Relaxed structures from a DFT study of Ru at the Σ5 (001) twist grain boundary in fcc Rh

They can include metastable forms and reference structures, such as a clean host or a free molecule. Learned potentials proposed many of the starting structures, and made any amorphous part.

A periodic cell (Rh149Ru), relaxed in r2SCAN with the first 20 atoms held:
150
Lattice="6.0093 6.0093 0 -6.0093 6.0093 0 -1.7949 2.9904 29.013" pbc="T T T"
Rh 1.199 3.612 0.053
Rh 1.199 9.621 0.053
Rh -1.803 6.61 1.849
Rh 4.206 6.611 1.849
Rh 0.623 1.818 2.097
Rh -0.586 4.186 2.097
Rh -4.228 5.393 2.096
Rh 1.781 5.392 2.096
Rh 0.623 7.827 2.097
Rh -3.02 9.035 2.098
Rh 2.989 9.035 2.098
Rh -0.586 10.195 2.097
Rh -1.814 4.178 28.816
Rh -4.18 5.386 28.814
Rh -3.021 7.82 28.818
Rh 2.988 7.82 28.818
Rh -5.389 9.029 28.817
Rh 0.62 9.029 28.817
Rh -1.814 10.187 28.816
Rh -4.18 11.394 28.814
Rh -1.207 2.391 3.914
Rh -2.401 4.821 3.917
Rh 3.608 4.822 3.916
Rh -0.014 6.012 3.916
Rh -3.596 7.207 3.916
Rh 2.412 7.206 3.918
Rh -1.207 8.402 3.915
Rh -0.013 12.022 3.918
Rh 1.202 3.606 3.954
Rh 1.203 9.616 3.953
Rh 0.597 1.796 5.83
Rh -0.61 4.209 5.829
Rh -4.207 5.417 5.832
Rh 1.804 5.416 5.835
Rh -1.804 6.609 5.83
Rh 4.205 6.61 5.83
Rh 0.599 7.804 5.827
Rh -2.999 9.011 5.829
Rh 3.011 9.013 5.827
Rh -0.611 10.217 5.826
Rh -1.197 2.405 7.729
Rh 1.194 3.607 7.728
Rh -2.417 4.805 7.726
Rh -0.002 6.009 7.732
Rh -3.603 7.219 7.733
Rh 2.41 7.222 7.727
Rh -1.193 8.411 7.721
Rh 1.193 9.616 7.733
Rh -2.414 10.811 7.732
Rh -0.005 12.015 7.726
Rh -0.594 4.213 9.637
Rh -4.211 5.412 9.629
Rh 1.795 5.401 9.638
Rh -1.808 6.604 9.626
Rh 4.201 6.605 9.627
Rh -5.399 7.824 9.641
Rh 0.604 7.809 9.631
Rh -3.025 9.021 9.639
Rh 2.994 9.017 9.631
Rh -0.606 10.225 9.631
Rh -1.193 2.409 11.5
Rh -2.42 4.812 11.542
Rh 0.014 5.992 11.543
Rh -3.616 7.211 11.537
Rh 2.395 7.199 11.541
Rh -1.207 8.416 11.504
Rh 1.2 9.628 11.543
Rh -2.438 10.818 11.542
Rh 0.011 12.015 11.54
Ru 1.193 3.617 11.564
Rh -0.623 4.191 13.359
Rh -1.787 6.63 13.358
Rh 4.221 6.628 13.356
Rh -5.432 7.834 13.353
Rh 0.58 7.837 13.361
Rh -2.999 8.992 13.35
Rh 3.018 8.991 13.356
Rh -0.63 10.204 13.36
Rh -4.206 5.41 13.601
Rh 1.797 5.397 13.581
Rh -1.193 2.394 15.403
Rh -1.187 8.403 15.413
Rh -4.77 7.188 15.646
Rh 1.232 7.185 15.648
Rh -2.41 11.985 15.65
Rh 0.026 4.82 15.656
Rh -2.406 5.977 15.652
Rh -3.616 9.622 15.652
Rh 2.389 9.622 15.651
Rh 0.026 10.83 15.652
Rh -1.791 4.183 17.468
Rh -4.196 5.4 17.507
Rh 1.815 5.399 17.508
Rh -0.593 6.614 17.47
Rh -2.98 7.808 17.471
Rh 3.028 7.806 17.468
Rh -5.41 9.001 17.469
Rh 0.6 9.001 17.472
Rh -1.79 10.193 17.469
Rh -0.593 12.625 17.466
Rh -1.191 2.395 19.385
Rh 0 4.797 19.383
Rh -2.387 6.003 19.383
Rh -4.801 7.209 19.384
Rh 1.209 7.209 19.385
Rh -1.191 8.404 19.387
Rh -3.594 9.599 19.384
Rh 2.415 9.598 19.383
Rh 0.001 10.806 19.383
Rh -2.385 12.013 19.383
Rh -1.8 4.198 21.282
Rh -4.198 5.4 21.285
Rh 1.811 5.401 21.285
Rh -0.587 6.602 21.286
Rh -2.996 7.797 21.282
Rh 3.014 7.798 21.282
Rh -5.401 9.011 21.282
Rh 0.608 9.011 21.282
Rh -1.8 10.208 21.282
Rh -0.587 12.611 21.286
Rh 0.013 4.799 23.186
Rh -2.395 5.996 23.186
Rh -4.801 7.209 23.185
Rh 1.209 7.21 23.185
Rh -7.21 8.404 23.181
Rh -1.201 8.404 23.181
Rh -3.599 9.606 23.183
Rh 2.411 9.606 23.183
Rh 0.013 10.808 23.185
Rh -2.396 12.005 23.185
Rh -1.787 4.2 25.084
Rh -4.202 5.408 25.084
Rh -0.596 6.603 25.082
Rh -2.996 7.797 25.082
Rh 3.013 7.797 25.082
Rh -5.41 9.003 25.084
Rh 0.599 9.004 25.084
Rh -1.788 10.209 25.084
Rh -4.202 11.418 25.084
Rh -0.596 12.612 25.082
Rh 0.002 4.814 26.998
Rh -2.386 6.006 26.997
Rh -4.815 7.2 26.997
Rh 1.194 7.2 26.998
Rh -7.203 8.392 26.999
Rh -1.193 8.392 26.999
Rh -3.6 9.607 26.96
Rh 2.409 9.607 26.96
Rh 0.002 10.823 26.998
Rh -2.386 12.015 26.997

A periodic cell (Rh149Ru), relaxed in r2SCAN with the first 20 atoms held:
150
Lattice="6.0093 6.0093 0 -6.0093 6.0093 0 -1.7949 2.9904 29.013" pbc="T T T"
Rh 1.199 3.612 0.053
Rh 1.199 9.621 0.053
Rh -1.803 6.61 1.849
Rh 4.206 6.611 1.849
Rh 0.623 1.818 2.097
Rh -0.586 4.186 2.097
Rh -4.228 5.393 2.096
Rh 1.781 5.392 2.096
Rh 0.623 7.827 2.097
Rh -3.02 9.035 2.098
Rh 2.989 9.035 2.098
Rh -0.586 10.195 2.097
Rh -1.814 4.178 28.816
Rh -4.18 5.386 28.814
Rh -3.021 7.82 28.818
Rh 2.988 7.82 28.818
Rh -5.389 9.029 28.817
Rh 0.62 9.029 28.817
Rh -1.814 10.187 28.816
Rh -4.18 11.394 28.814
Rh -1.207 2.391 3.914
Rh -2.401 4.822 3.917
Rh 3.608 4.822 3.916
Rh -0.013 6.012 3.916
Rh -3.596 7.206 3.916
Rh 2.413 7.206 3.916
Rh -1.207 8.401 3.914
Rh -0.013 12.021 3.917
Rh 1.203 3.607 3.955
Rh 1.202 9.616 3.954
Rh 0.598 1.796 5.829
Rh -0.61 4.209 5.828
Rh -4.205 5.416 5.833
Rh 1.804 5.416 5.833
Rh -1.804 6.61 5.829
Rh 4.205 6.61 5.829
Rh 0.598 7.805 5.828
Rh -2.999 9.012 5.828
Rh 3.01 9.012 5.828
Rh -0.61 10.219 5.828
Rh -1.198 2.404 7.726
Rh 1.193 3.607 7.733
Rh -2.412 4.803 7.729
Rh -0.002 6.01 7.73
Rh -3.602 7.218 7.73
Rh 2.408 7.218 7.73
Rh -1.198 8.414 7.727
Rh 1.193 9.616 7.733
Rh -2.413 10.813 7.729
Rh -0.002 12.019 7.73
Rh -0.602 4.216 9.632
Rh -4.21 5.411 9.63
Rh 1.799 5.411 9.631
Rh -1.808 6.605 9.625
Rh 4.201 6.604 9.626
Rh -5.405 7.811 9.632
Rh 0.605 7.811 9.631
Rh -3.016 9.018 9.632
Rh 2.994 9.018 9.631
Rh -0.603 10.224 9.631
Rh -1.208 2.406 11.505
Rh 1.201 3.621 11.548
Rh -2.42 4.815 11.541
Rh 0.008 6.009 11.545
Rh -3.613 7.199 11.543
Rh 2.397 7.198 11.543
Rh -1.209 8.414 11.505
Rh 1.201 9.628 11.544
Rh -2.418 10.822 11.544
Rh 0.007 12.019 11.541
Rh -0.631 4.195 13.364
Rh -1.79 6.628 13.363
Rh 4.224 6.628 13.363
Rh -5.428 7.837 13.364
Rh 0.581 7.837 13.361
Rh -2.99 8.992 13.362
Rh 3.016 8.993 13.36
Rh -0.625 10.203 13.362
Rh -4.215 5.407 13.598
Rh 1.8 5.407 13.608
Rh -1.196 2.397 15.41
Rh -1.189 8.392 15.431
Rh 0.028 4.818 15.663
Rh -2.402 5.976 15.662
Rh -4.773 7.187 15.65
Rh 1.23 7.183 15.652
Rh -3.618 9.622 15.658
Rh 2.39 9.624 15.656
Rh 0.026 10.83 15.656
Rh -2.409 11.984 15.655
Ru -0.586 6.612 17.45
Rh -1.789 4.196 17.475
Rh -4.197 5.402 17.509
Rh 1.798 5.403 17.512
Rh -2.963 7.802 17.47
Rh 3.029 7.805 17.47
Rh -5.414 8.998 17.473
Rh 0.592 8.983 17.471
Rh -1.789 10.193 17.471
Rh -0.593 12.623 17.471
Rh -1.192 2.396 19.387
Rh -0.006 4.81 19.373
Rh -2.378 6.006 19.376
Rh -4.797 7.21 19.385
Rh 1.2 7.207 19.379
Rh -1.188 8.394 19.378
Rh -3.595 9.598 19.382
Rh 2.413 9.597 19.383
Rh 0.001 10.804 19.383
Rh -2.387 12.012 19.383
Rh -1.799 4.2 21.279
Rh -4.203 5.398 21.29
Rh 1.809 5.401 21.281
Rh -0.588 6.602 21.291
Rh -2.995 7.796 21.279
Rh 3.017 7.799 21.285
Rh -5.399 9.006 21.285
Rh 0.607 9.009 21.28
Rh -1.802 10.212 21.285
Rh -0.587 12.611 21.286
Rh 0.013 4.799 23.184
Rh -2.396 5.995 23.185
Rh -4.8 7.207 23.187
Rh 1.208 7.209 23.184
Rh -7.209 8.405 23.182
Rh -1.202 8.404 23.18
Rh -3.599 9.606 23.181
Rh 2.411 9.606 23.183
Rh 0.011 10.807 23.186
Rh -2.397 12.006 23.186
Rh -1.788 4.2 25.084
Rh -4.202 5.409 25.083
Rh -0.596 6.602 25.082
Rh -2.996 7.798 25.083
Rh 3.012 7.796 25.081
Rh -5.411 9.004 25.083
Rh 0.599 9.003 25.084
Rh -1.787 10.209 25.083
Rh -4.203 11.417 25.084
Rh -0.596 12.612 25.084
Rh 0.002 4.813 26.998
Rh -2.386 6.006 26.997
Rh -4.816 7.2 26.998
Rh 1.194 7.199 26.997
Rh -7.203 8.392 26.999
Rh -1.193 8.392 26.999
Rh -3.6 9.607 26.96
Rh 2.409 9.607 26.96
Rh 0.002 10.823 26.999
Rh -2.386 12.015 26.997

A periodic cell (Rh149Ru), relaxed in r2SCAN with the first 20 atoms held:
150
Lattice="6.0093 6.0093 0 -6.0093 6.0093 0 -1.7949 2.9904 29.013" pbc="T T T"
Rh 1.199 3.612 0.053
Rh 1.199 9.621 0.053
Rh -1.803 6.61 1.849
Rh 4.206 6.611 1.849
Rh 0.623 1.818 2.097
Rh -0.586 4.186 2.097
Rh -4.228 5.393 2.096
Rh 1.781 5.392 2.096
Rh 0.623 7.827 2.097
Rh -3.02 9.035 2.098
Rh 2.989 9.035 2.098
Rh -0.586 10.195 2.097
Rh -1.814 4.178 28.816
Rh -4.18 5.386 28.814
Rh -3.021 7.82 28.818
Rh 2.988 7.82 28.818
Rh -5.389 9.029 28.817
Rh 0.62 9.029 28.817
Rh -1.814 10.187 28.816
Rh -4.18 11.394 28.814
Rh -1.207 2.39 3.915
Rh -2.401 4.822 3.914
Rh 3.608 4.821 3.917
Rh -0.013 6.011 3.918
Rh -3.595 7.206 3.917
Rh 2.413 7.205 3.916
Rh -1.207 8.4 3.914
Rh -0.013 12.021 3.917
Rh 1.203 3.606 3.954
Rh 1.202 9.616 3.955
Rh 0.598 1.794 5.829
Rh -0.609 4.209 5.827
Rh -4.207 5.413 5.833
Rh 1.804 5.416 5.835
Rh -1.806 6.609 5.828
Rh 4.206 6.608 5.83
Rh 0.598 7.804 5.83
Rh -2.999 9.011 5.829
Rh 3.012 9.01 5.826
Rh -0.61 10.216 5.83
Rh -1.196 2.407 7.722
Rh 1.194 3.606 7.735
Rh -2.413 4.8 7.729
Rh -0.007 6.01 7.727
Rh -3.604 7.212 7.728
Rh 2.409 7.215 7.734
Rh -1.199 8.413 7.73
Rh 1.198 9.611 7.73
Rh -2.413 10.811 7.725
Rh -0.004 12.016 7.733
Rh -0.601 4.211 9.632
Rh -4.211 5.408 9.63
Rh 1.809 5.404 9.639
Rh -1.808 6.602 9.626
Rh 4.197 6.593 9.633
Rh -5.404 7.81 9.632
Rh 0.605 7.809 9.633
Rh -3.013 9.024 9.637
Rh 2.993 9.012 9.632
Rh -0.616 10.227 9.641
Rh -1.209 2.402 11.504
Rh 1.219 3.623 11.545
Rh -2.416 4.809 11.541
Rh 0.008 6.004 11.542
Rh -3.611 7.193 11.542
Rh 2.402 7.176 11.543
Rh -1.211 8.425 11.501
Rh 1.205 9.629 11.543
Rh -0.005 12.013 11.538
Ru -2.415 10.811 11.562
Rh -0.627 4.19 13.361
Rh -1.783 6.625 13.359
Rh 4.224 6.619 13.353
Rh -5.43 7.834 13.358
Rh 0.581 7.833 13.357
Rh -2.989 8.994 13.357
Rh 3.017 8.988 13.359
Rh -0.624 10.197 13.354
Rh -4.211 5.41 13.602
Rh 1.812 5.403 13.582
Rh -1.198 2.408 15.414
Rh -1.198 8.411 15.404
Rh -4.781 7.195 15.649
Rh 1.23 7.192 15.646
Rh 0.019 4.826 15.655
Rh -2.416 5.984 15.653
Rh -3.626 9.63 15.653
Rh 2.383 9.63 15.65
Rh 0.017 10.842 15.653
Rh -2.415 11.998 15.653
Rh -1.798 4.192 17.471
Rh -4.204 5.408 17.508
Rh 1.806 5.409 17.508
Rh -0.6 6.623 17.468
Rh -2.988 7.814 17.47
Rh 3.02 7.815 17.47
Rh -5.416 9.009 17.473
Rh 0.591 9.009 17.468
Rh -1.797 10.201 17.468
Rh -0.602 12.634 17.471
Rh -1.197 2.402 19.387
Rh -0.005 4.805 19.384
Rh -2.392 6.01 19.383
Rh -4.806 7.216 19.386
Rh 1.203 7.218 19.386
Rh -1.197 8.411 19.386
Rh -3.6 9.605 19.384
Rh 2.41 9.606 19.384
Rh -0.006 10.813 19.383
Rh -2.393 12.02 19.384
Rh -1.805 4.204 21.282
Rh -4.203 5.406 21.285
Rh 1.806 5.407 21.285
Rh -0.592 6.608 21.287
Rh -3.001 7.804 21.283
Rh 3.008 7.804 21.282
Rh -5.406 9.017 21.282
Rh 0.603 9.017 21.282
Rh -1.805 10.214 21.282
Rh -0.591 12.617 21.287
Rh 0.009 4.804 23.186
Rh -2.399 6.001 23.186
Rh -4.805 7.214 23.186
Rh 1.205 7.214 23.186
Rh -7.214 8.409 23.181
Rh -1.204 8.409 23.182
Rh -3.602 9.611 23.183
Rh 2.407 9.611 23.183
Rh 0.009 10.813 23.186
Rh -2.399 12.01 23.186
Rh -1.79 4.203 25.084
Rh -4.205 5.412 25.084
Rh -0.598 6.606 25.082
Rh -2.999 7.801 25.082
Rh 3.01 7.801 25.083
Rh -5.413 9.007 25.084
Rh 0.597 9.007 25.084
Rh -1.79 10.213 25.084
Rh -4.205 11.421 25.084
Rh -0.598 12.615 25.082
Rh 0.001 4.815 26.999
Rh -2.387 6.008 26.997
Rh -4.816 7.201 26.998
Rh 1.193 7.201 26.998
Rh -7.204 8.394 26.999
Rh -1.194 8.394 26.999
Rh -3.601 9.609 26.96
Rh 2.408 9.609 26.96
Rh 0.001 10.825 26.999
Rh -2.387 12.017 26.997

A periodic cell (Rh149Ru), relaxed in r2SCAN with the first 20 atoms held:
150
Lattice="6.0093 6.0093 0 -6.0093 6.0093 0 -1.7949 2.9904 29.013" pbc="T T T"
Rh 1.199 3.612 0.053
Rh 1.199 9.621 0.053
Rh -1.803 6.61 1.849
Rh 4.206 6.611 1.849
Rh 0.623 1.818 2.097
Rh -0.586 4.186 2.097
Rh -4.228 5.393 2.096
Rh 1.781 5.392 2.096
Rh 0.623 7.827 2.097
Rh -3.02 9.035 2.098
Rh 2.989 9.035 2.098
Rh -0.586 10.195 2.097
Rh -1.814 4.178 28.816
Rh -4.18 5.386 28.814
Rh -3.021 7.82 28.818
Rh 2.988 7.82 28.818
Rh -5.389 9.029 28.817
Rh 0.62 9.029 28.817
Rh -1.814 10.187 28.816
Rh -4.18 11.394 28.814
Rh -1.206 2.392 3.914
Rh -2.4 4.822 3.916
Rh 3.609 4.823 3.916
Rh -0.013 6.013 3.917
Rh -3.595 7.207 3.916
Rh 2.414 7.207 3.916
Rh -1.206 8.401 3.914
Rh -0.012 12.022 3.917
Rh 1.203 3.607 3.954
Rh 1.203 9.617 3.954
Rh 0.6 1.797 5.829
Rh -0.609 4.211 5.828
Rh -4.204 5.418 5.833
Rh 1.805 5.418 5.833
Rh -1.803 6.612 5.829
Rh 4.207 6.612 5.829
Rh 0.599 7.807 5.829
Rh -2.997 9.014 5.828
Rh 3.012 9.014 5.828
Rh -0.608 10.22 5.828
Rh -1.196 2.407 7.726
Rh 1.196 3.61 7.733
Rh -2.41 4.805 7.729
Rh 0 6.012 7.73
Rh -3.599 7.22 7.73
Rh 2.41 7.22 7.73
Rh -1.196 8.416 7.726
Rh 1.196 9.618 7.733
Rh -2.411 10.815 7.729
Rh 0 12.022 7.73
Rh -0.599 4.219 9.631
Rh -4.207 5.414 9.63
Rh 1.802 5.414 9.631
Rh -1.806 6.608 9.626
Rh 4.204 6.607 9.626
Rh -5.402 7.815 9.631
Rh 0.608 7.814 9.632
Rh -3.013 9.021 9.632
Rh 2.997 9.021 9.631
Rh -0.6 10.228 9.631
Rh -1.204 2.41 11.505
Rh 1.205 3.624 11.547
Rh -2.413 4.818 11.543
Rh 0.013 6.013 11.546
Rh -3.609 7.203 11.541
Rh 2.4 7.203 11.544
Rh -1.202 8.418 11.506
Rh 1.207 9.635 11.544
Rh -2.415 10.826 11.543
Rh 0.011 12.023 11.542
Rh -0.625 4.195 13.365
Rh -1.783 6.632 13.364
Rh 4.226 6.632 13.361
Rh -5.425 7.839 13.363
Rh 0.587 7.846 13.365
Rh -2.987 8.996 13.36
Rh 3.021 9.001 13.36
Rh -0.623 10.208 13.363
Rh -4.208 5.418 13.598
Rh 1.802 5.412 13.608
Rh -1.209 2.388 15.43
Rh -1.196 8.404 15.411
Rh 0.022 4.815 15.66
Rh -2.412 5.969 15.654
Rh -4.779 7.18 15.65
Rh 1.227 7.178 15.658
Rh -3.627 9.617 15.655
Rh 2.385 9.611 15.662
Rh 0.023 10.824 15.659
Rh -2.416 11.986 15.656
Ru 3.021 7.794 17.45
Rh -1.8 4.159 17.469
Rh -4.199 5.394 17.509
Rh 1.812 5.409 17.512
Rh -0.601 6.613 17.471
Rh -2.987 7.801 17.471
Rh -5.415 8.994 17.472
Rh 0.607 8.994 17.476
Rh -1.797 10.186 17.47
Rh -0.615 12.625 17.469
Rh -1.206 2.387 19.378
Rh -0.004 4.793 19.382
Rh -2.39 5.996 19.383
Rh -4.806 7.204 19.385
Rh 1.218 7.21 19.375
Rh -1.194 8.4 19.387
Rh -3.599 9.594 19.384
Rh 2.416 9.585 19.376
Rh -0.004 10.804 19.383
Rh -2.393 12.017 19.377
Rh -1.804 4.194 21.279
Rh -4.204 5.402 21.289
Rh 1.809 5.399 21.282
Rh -0.594 6.596 21.29
Rh -2.999 7.794 21.282
Rh 3.011 7.795 21.286
Rh -5.4 9.01 21.285
Rh 0.607 9.006 21.279
Rh -1.801 10.2 21.285
Rh -0.591 12.609 21.284
Rh 0.011 4.797 23.184
Rh -2.4 5.992 23.188
Rh -4.804 7.208 23.186
Rh 1.206 7.206 23.184
Rh -7.212 8.403 23.18
Rh -1.202 8.4 23.182
Rh -3.599 9.604 23.183
Rh 2.408 9.603 23.181
Rh 0.01 10.806 23.185
Rh -2.397 12.003 23.184
Rh -1.789 4.198 25.084
Rh -4.203 5.406 25.083
Rh -0.597 6.602 25.081
Rh -2.998 7.796 25.084
Rh 3.011 7.796 25.082
Rh -5.412 9.001 25.083
Rh 0.598 9.002 25.084
Rh -1.79 10.208 25.083
Rh -4.204 11.416 25.084
Rh -0.597 12.61 25.082
Rh 0.001 4.813 26.998
Rh -2.386 6.005 26.997
Rh -4.816 7.199 26.998
Rh 1.193 7.199 26.997
Rh -7.203 8.391 26.999
Rh -1.194 8.392 26.999
Rh -3.601 9.606 26.96
Rh 2.409 9.606 26.96
Rh 0.001 10.822 26.998
Rh -2.387 12.014 26.997

A periodic cell (Rh149Ru), relaxed in r2SCAN with the first 20 atoms held:
150
Lattice="6.0093 6.0093 0 -6.0093 6.0093 0 -1.7949 2.9904 29.013" pbc="T T T"
Rh 1.199 3.612 0.053
Rh 1.199 9.621 0.053
Rh -1.803 6.61 1.849
Rh 4.206 6.611 1.849
Rh 0.623 1.818 2.097
Rh -0.586 4.186 2.097
Rh -4.228 5.393 2.096
Rh 1.781 5.392 2.096
Rh 0.623 7.827 2.097
Rh -3.02 9.035 2.098
Rh 2.989 9.035 2.098
Rh -0.586 10.195 2.097
Rh -1.814 4.178 28.816
Rh -4.18 5.386 28.814
Rh -3.021 7.82 28.818
Rh 2.988 7.82 28.818
Rh -5.389 9.029 28.817
Rh 0.62 9.029 28.817
Rh -1.814 10.187 28.816
Rh -4.18 11.394 28.814
Rh -1.205 2.393 3.915
Rh -2.4 4.822 3.916
Rh 3.609 4.823 3.917
Rh -0.013 6.013 3.917
Rh -3.595 7.207 3.917
Rh 2.414 7.207 3.916
Rh -1.206 8.401 3.914
Rh -0.013 12.022 3.914
Rh 1.203 3.608 3.954
Rh 1.202 9.616 3.955
Rh 0.598 1.798 5.826
Rh -0.609 4.211 5.829
Rh -4.203 5.419 5.833
Rh 1.806 5.417 5.834
Rh -1.803 6.612 5.83
Rh 4.206 6.61 5.828
Rh 0.6 7.806 5.83
Rh -2.997 9.013 5.829
Rh 3.012 9.014 5.828
Rh -0.607 10.219 5.828
Rh -1.198 2.402 7.721
Rh 1.195 3.61 7.736
Rh -2.409 4.806 7.732
Rh 0.001 6.011 7.725
Rh -3.604 7.223 7.727
Rh 2.409 7.219 7.732
Rh -1.195 8.414 7.729
Rh 1.198 9.623 7.73
Rh -2.406 10.812 7.725
Rh 0 12.022 7.73
Rh -0.596 4.227 9.638
Rh -4.206 5.414 9.63
Rh 1.792 5.417 9.638
Rh -1.792 6.602 9.636
Rh 4.202 6.608 9.626
Rh -5.4 7.817 9.631
Rh 0.606 7.805 9.637
Rh -3.012 9.021 9.632
Rh 2.996 9.02 9.632
Rh -0.6 10.227 9.631
Rh -1.201 2.408 11.504
Rh 1.201 3.643 11.545
Rh -2.401 4.819 11.537
Rh -3.612 7.199 11.54
Rh 2.383 7.197 11.542
Rh -1.199 8.403 11.5
Rh 1.204 9.634 11.544
Rh -2.413 10.828 11.541
Rh 0.011 12.023 11.541
Ru 0.01 6.021 11.561
Rh -0.624 4.203 13.353
Rh -1.785 6.634 13.353
Rh 4.227 6.632 13.36
Rh -5.423 7.843 13.361
Rh 0.582 7.837 13.359
Rh -2.987 8.998 13.354
Rh 3.024 8.997 13.355
Rh -0.626 10.206 13.359
Rh -4.204 5.408 13.601
Rh 1.791 5.416 13.581
Rh -1.199 2.386 15.413
Rh -1.198 8.4 15.404
Rh -4.779 7.18 15.647
Rh 1.23 7.181 15.649
Rh -3.626 9.619 15.649
Rh 0.021 4.813 15.654
Rh -2.411 5.968 15.65
Rh 2.385 9.615 15.651
Rh 0.022 10.826 15.654
Rh -2.413 11.984 15.652
Rh -1.794 4.177 17.471
Rh -4.2 5.394 17.507
Rh 1.808 5.393 17.508
Rh -0.599 6.61 17.467
Rh -2.986 7.802 17.467
Rh 3.022 7.802 17.471
Rh -5.414 8.996 17.47
Rh 0.593 8.996 17.47
Rh -1.796 10.188 17.467
Rh -0.598 12.618 17.471
Rh -1.195 2.391 19.387
Rh -0.003 4.793 19.384
Rh -2.39 6 19.382
Rh -4.804 7.205 19.385
Rh 1.205 7.205 19.385
Rh -1.195 8.4 19.385
Rh -3.598 9.593 19.383
Rh 2.411 9.594 19.384
Rh -0.004 10.803 19.383
Rh -2.391 12.008 19.384
Rh -1.803 4.195 21.282
Rh -4.201 5.397 21.285
Rh 1.808 5.397 21.285
Rh -0.59 6.599 21.286
Rh -2.999 7.794 21.282
Rh 3.01 7.794 21.282
Rh -5.404 9.008 21.282
Rh 0.605 9.007 21.282
Rh -1.803 10.204 21.282
Rh -0.59 12.608 21.286
Rh 0.01 4.797 23.185
Rh -2.398 5.993 23.186
Rh -4.803 7.207 23.185
Rh 1.206 7.207 23.186
Rh -7.213 8.402 23.181
Rh -1.203 8.402 23.181
Rh -3.601 9.604 23.182
Rh 2.409 9.604 23.183
Rh 0.01 10.806 23.186
Rh -2.398 12.003 23.186
Rh -1.789 4.198 25.084
Rh -4.204 5.407 25.084
Rh -0.598 6.601 25.082
Rh -2.998 7.796 25.082
Rh 3.011 7.796 25.082
Rh -5.412 9.002 25.084
Rh 0.598 9.002 25.084
Rh -1.789 10.208 25.084
Rh -4.204 11.416 25.084
Rh -0.598 12.611 25.082
Rh 0.001 4.813 26.998
Rh -2.387 6.005 26.997
Rh -4.816 7.199 26.998
Rh 1.193 7.199 26.998
Rh -7.203 8.392 26.999
Rh -1.194 8.391 26.999
Rh -3.601 9.606 26.96
Rh 2.408 9.606 26.96
Rh 0.001 10.822 26.998
Rh -2.387 12.015 26.997
